Relaxed structures: Im-3m Mo(110) on P21212 Pd7Se4(110)

9 cells of Mo(110) on 1 of Pd7Se4(110), with [1-13] along [001]; the film is strained by +4.5% and +0.3% in the plane and −1.8% along its normal. The learned potential PET-MAD placed the film on the substrate, for up to three pairs of terminations. DFT then relaxed up to 6 Å on each side of the interface, with the rest of the substrate held and the rest of the film rigid, and the same atoms of each slab alone.

The interface (Mo54Pd28Se16), relaxed in r2SCAN+rVV10:
98
Lattice="5.3149 0 0 0 12.4453 0 0 0 36" pbc="T T F"
Pd 1.178 9.788 6.501
Pd 2.678 11.949 6.973
Se 4.433 5.32 7.074
Se 3.655 1.727 7.341
Se 1.894 7.728 7.49
Pd 4.364 7.764 7.482
Se 4.386 10.35 7.501
Pd 1.064 1.611 7.571
Pd 2.757 3.932 8.221
Pd 0.819 5.816 8.717
Pd 0.759 11.494 8.849
Pd 2.699 9.447 9.17
Pd 4.478 1.206 9.659
Se 1.008 2.882 9.701
Pd 4.469 4.262 10.331
Se 2.679 5.883 10.312
Pd 4.482 7.505 10.322
Se 2.651 12.11 10.277
Se 0.983 8.985 10.881
Pd 4.493 10.649 10.929
Pd 2.662 2.355 11.413
Pd 0.861 0.296 11.78
Pd 0.792 5.85 11.852
Pd 2.651 7.859 12.348
Se 4.344 1.425 12.899
Se 3.465 10.088 13.149
Se 1.67 3.861 13.194
Pd 4.429 3.891 13.196
Pd 0.813 10.088 13.198
Se 4.392 6.511 13.49
Pd 2.653 12.412 13.918
Pd 1.015 7.548 14.536
Pd 0.754 1.971 14.613
Pd 2.708 5.338 14.857
Se 0.523 11.864 14.979
Pd 4.029 10.298 15.591
Se 2.837 8.263 16.265
Pd 4.407 3.569 16.421
Pd 4.514 6.536 16.477
Pd 4.26 0.619 16.554
Se 1.126 5.088 16.699
Se 2.198 2.067 16.77
Pd 0.56 8.96 16.832
Pd 1.895 11.369 16.917
Mo 2.074 6.508 18.637
Mo 0.858 0.929 18.709
Mo 2.663 9.253 18.709
Mo 3.899 2.283 18.801
Mo 1.425 3.661 18.759
Mo 4.357 5.085 18.783
Mo 0.205 10.689 18.84
Mo 4.842 7.865 18.873
Mo 3.362 11.995 18.885
Mo 2.357 1.637 20.924
Mo 5.314 3.009 20.91
Mo 2.915 4.414 20.87
Mo 0.549 5.779 20.868
Mo 3.473 7.171 20.93
Mo 1.142 8.549 20.885
Mo 1.739 11.316 20.921
Mo 4.721 0.274 20.989
Mo 4.088 9.938 20.975
Mo 0.865 0.951 23.099
Mo 3.807 2.354 23.099
Mo 1.443 3.72 23.086
Mo 4.401 5.092 23.085
Mo 2.032 6.478 23.081
Mo 4.986 7.838 23.094
Mo 2.621 9.244 23.093
Mo 0.266 10.612 23.103
Mo 3.222 12.021 23.117
Mo 4.695 0.255 25.28
Mo 2.333 1.638 25.28
Mo 5.286 3.021 25.28
Mo 2.923 4.404 25.28
Mo 0.561 5.786 25.28
Mo 3.514 7.169 25.28
Mo 1.152 8.552 25.28
Mo 4.104 9.935 25.28
Mo 1.742 11.318 25.28
Mo 0.858 0.947 27.473
Mo 3.811 2.33 27.473
Mo 1.449 3.712 27.473
Mo 4.401 5.095 27.473
Mo 2.039 6.478 27.473
Mo 4.992 7.861 27.473
Mo 2.63 9.244 27.473
Mo 0.268 10.627 27.473
Mo 3.22 12.009 27.473
Mo 4.699 0.253 29.532
Mo 2.337 1.636 29.532
Mo 5.29 3.019 29.532
Mo 2.927 4.401 29.532
Mo 0.565 5.784 29.532
Mo 3.518 7.167 29.532
Mo 1.156 8.55 29.532
Mo 4.108 9.933 29.532
Mo 1.746 11.316 29.532

The strained slab of Im-3m Mo(110) alone (Mo54), relaxed in r2SCAN+rVV10:
54
Lattice="5.3149 0 0 0 12.4453 0 0 0 24" pbc="T T F"
Mo 3.092 1.268 6.63
Mo 0.73 2.65 6.63
Mo 3.683 4.033 6.63
Mo 1.32 5.416 6.63
Mo 4.273 6.799 6.63
Mo 1.911 8.182 6.63
Mo 4.864 9.564 6.63
Mo 2.501 10.947 6.63
Mo 0.139 12.33 6.63
Mo 1.616 0.576 8.696
Mo 4.569 1.958 8.696
Mo 2.207 3.341 8.696
Mo 5.16 4.724 8.696
Mo 2.797 6.107 8.696
Mo 0.435 7.49 8.696
Mo 3.388 8.873 8.696
Mo 1.026 10.255 8.696
Mo 3.978 11.638 8.696
Mo 3.092 1.267 10.892
Mo 0.73 2.65 10.892
Mo 3.683 4.033 10.892
Mo 1.32 5.415 10.892
Mo 4.273 6.798 10.892
Mo 1.911 8.181 10.892
Mo 4.864 9.564 10.892
Mo 2.502 10.947 10.892
Mo 0.139 12.33 10.892
Mo 1.615 0.576 13.083
Mo 4.568 1.959 13.083
Mo 2.206 3.342 13.083
Mo 5.158 4.724 13.083
Mo 2.796 6.107 13.083
Mo 0.434 7.49 13.083
Mo 3.387 8.873 13.083
Mo 1.024 10.256 13.083
Mo 3.977 11.639 13.083
Mo 3.093 1.268 15.276
Mo 0.731 2.651 15.276
Mo 3.684 4.033 15.276
Mo 1.321 5.416 15.276
Mo 4.274 6.799 15.276
Mo 1.912 8.182 15.276
Mo 4.865 9.565 15.276
Mo 2.503 10.947 15.276
Mo 0.14 12.33 15.276
Mo 1.619 0.574 17.335
Mo 4.572 1.957 17.335
Mo 2.209 3.34 17.335
Mo 5.162 4.722 17.335
Mo 2.8 6.105 17.335
Mo 0.438 7.488 17.335
Mo 3.391 8.871 17.335
Mo 1.028 10.254 17.335
Mo 3.981 11.636 17.335

The interface (Mo54Pd28Se16), relaxed in r2SCAN+rVV10:
98
Lattice="5.3149 0 0 0 12.4453 0 0 0 38.4" pbc="T T F"
Pd 0.535 11.546 7.694
Pd 2.532 9.437 8.17
Se 0.867 2.816 8.436
Pd 4.426 1.214 8.545
Se 2.503 5.765 8.573
Se 2.653 11.959 8.74
Pd 4.342 4.252 9.012
Pd 4.244 7.334 9.002
Se 0.796 8.77 9.644
Pd 4.481 10.6 9.712
Pd 2.57 2.409 10.136
Pd 0.948 0.219 10.391
Pd 0.831 5.867 10.377
Pd 2.595 7.863 11.066
Se 4.377 1.333 11.524
Se 1.697 3.995 11.845
Pd 4.387 3.924 11.857
Pd 0.928 10.122 11.865
Se 3.493 10.133 11.888
Se 4.365 6.459 12.049
Pd 2.641 12.415 12.608
Pd 0.792 1.997 13.131
Pd 0.861 7.551 13.203
Pd 2.687 5.552 13.634
Pd 4.551 9.585 14.073
Se 0.997 11.346 14.133
Pd 4.385 3.681 14.639
Pd 4.467 0.387 14.679
Se 2.673 2.005 14.683
Se 2.675 8.129 14.738
Se 0.969 5 15.317
Pd 4.552 6.713 15.374
Pd 2.864 10.917 15.69
Pd 0.885 8.959 16.132
Pd 0.7 2.191 16.154
Se 4.516 10.108 17.449
Pd 4.406 0.13 17.603
Pd 1.365 4.288 17.727
Pd 2.969 8.076 17.784
Se 3.517 5.65 17.914
Pd 0.469 6.909 17.86
Se 4.176 2.692 17.969
Se 1.555 0.828 18.091
Pd 1.872 10.59 18.145
Mo 2.335 2.854 19.929
Mo 4.81 4.332 19.864
Mo 5.199 1.474 19.991
Mo 1.806 5.708 19.974
Mo 4.205 7.104 20.034
Mo 1.182 8.445 20.007
Mo 3.584 9.769 19.975
Mo 0.359 11.249 20.02
Mo 2.895 0.058 20.061
Mo 3.795 2.248 22.119
Mo 0.871 3.59 22.074
Mo 3.242 4.978 22.088
Mo 0.292 6.356 22.13
Mo 2.639 7.771 22.125
Mo 5.012 9.138 22.15
Mo 2.031 10.523 22.14
Mo 1.44 0.833 22.153
Mo 4.391 11.896 22.183
Mo 2.924 0.161 24.308
Mo 5.286 1.554 24.303
Mo 2.344 2.93 24.291
Mo 4.718 4.302 24.287
Mo 1.768 5.676 24.296
Mo 4.123 7.057 24.308
Mo 1.163 8.443 24.301
Mo 3.519 9.828 24.314
Mo 0.56 11.217 24.318
Mo 1.457 0.844 26.487
Mo 3.82 2.227 26.487
Mo 0.867 3.61 26.487
Mo 3.229 4.993 26.487
Mo 0.276 6.376 26.487
Mo 2.639 7.758 26.487
Mo 5.001 9.141 26.487
Mo 2.048 10.524 26.487
Mo 4.41 11.907 26.487
Mo 2.936 0.153 28.68
Mo 5.298 1.536 28.68
Mo 2.345 2.918 28.68
Mo 4.707 4.301 28.68
Mo 1.754 5.684 28.68
Mo 4.117 7.067 28.68
Mo 1.164 8.45 28.68
Mo 3.526 9.832 28.68
Mo 0.573 11.215 28.68
Mo 1.461 0.847 30.738
Mo 3.824 2.229 30.738
Mo 0.871 3.612 30.738
Mo 3.233 4.995 30.738
Mo 0.28 6.378 30.738
Mo 2.642 7.761 30.738
Mo 5.005 9.143 30.738
Mo 2.052 10.526 30.738
Mo 4.414 11.909 30.738

The interface (Mo54Pd28Se16), relaxed in r2SCAN+rVV10:
98
Lattice="5.3149 0 0 0 12.4453 0 0 0 35.84" pbc="T T F"
Pd 2.587 9.31 6.598
Se 2.456 5.783 6.844
Se 0.71 2.692 6.872
Pd 4.322 1.007 7.038
Se 2.497 11.803 6.96
Pd 4.289 4.268 7.355
Pd 4.252 7.266 7.355
Pd 4.485 10.695 7.916
Se 0.733 8.797 7.981
Pd 2.527 2.41 8.486
Pd 0.977 0.165 8.697
Pd 0.838 5.843 8.695
Pd 2.568 7.871 9.376
Se 4.388 1.319 9.811
Pd 4.383 3.916 10.167
Se 1.686 3.994 10.168
Pd 0.895 10.131 10.156
Se 3.541 10.144 10.156
Se 4.357 6.463 10.35
Pd 2.657 12.401 10.91
Pd 0.792 1.997 11.434
Pd 0.861 7.551 11.507
Pd 2.713 5.54 11.944
Se 0.845 11.539 12.312
Pd 4.496 9.688 12.372
Se 2.85 7.929 12.873
Pd 4.323 0.503 13.037
Pd 4.379 3.58 13.022
Se 2.482 2.055 13.237
Se 0.875 5.053 13.539
Pd 2.556 11.036 13.937
Pd 4.549 6.668 14.177
Pd 1.113 8.759 14.235
Pd 0.51 2.068 14.821
Se 4.529 10.078 14.94
Pd 2.511 3.997 15.059
Pd 5.293 4.753 16.244
Pd 3.352 8.472 16.305
Se 4.079 2.586 16.515
Pd 3.84 11.851 16.479
Se 1.514 0.593 16.602
Se 2.752 6.025 16.551
Pd 0.578 7.452 16.575
Pd 1.174 10.36 16.575
Mo 3.11 1.303 18.514
Mo 0.689 2.774 18.465
Mo 4.807 9.595 18.511
Mo 3.618 4.153 18.561
Mo 1.22 5.498 18.554
Mo 4.192 6.879 18.56
Mo 1.899 8.362 18.63
Mo 2.593 10.985 18.644
Mo 0.18 12.279 18.605
Mo 4.589 2.043 20.648
Mo 1.619 0.653 20.714
Mo 2.176 3.395 20.659
Mo 5.102 4.782 20.679
Mo 2.742 6.174 20.721
Mo 0.395 7.561 20.707
Mo 3.375 8.933 20.739
Mo 1.003 10.32 20.735
Mo 3.963 11.7 20.739
Mo 3.066 1.341 22.872
Mo 0.7 2.724 22.868
Mo 3.653 4.088 22.863
Mo 1.295 5.472 22.873
Mo 4.252 6.85 22.881
Mo 1.888 8.245 22.891
Mo 4.843 9.624 22.886
Mo 2.482 11.018 22.89
Mo 0.117 12.412 22.882
Mo 1.59 0.641 25.063
Mo 4.543 2.024 25.063
Mo 2.181 3.407 25.063
Mo 5.133 4.79 25.063
Mo 2.771 6.172 25.063
Mo 0.409 7.555 25.063
Mo 3.362 8.938 25.063
Mo 1 10.321 25.063
Mo 3.952 11.704 25.063
Mo 3.068 1.333 27.256
Mo 0.706 2.716 27.256
Mo 3.659 4.098 27.256
Mo 1.296 5.481 27.256
Mo 4.249 6.864 27.256
Mo 1.887 8.247 27.256
Mo 4.84 9.63 27.256
Mo 2.478 11.012 27.256
Mo 0.115 12.395 27.256
Mo 1.594 0.639 29.314
Mo 4.547 2.022 29.314
Mo 2.184 3.405 29.314
Mo 5.137 4.787 29.314
Mo 2.775 6.17 29.314
Mo 0.413 7.553 29.314
Mo 3.366 8.936 29.314
Mo 1.003 10.319 29.314
Mo 3.956 11.701 29.314
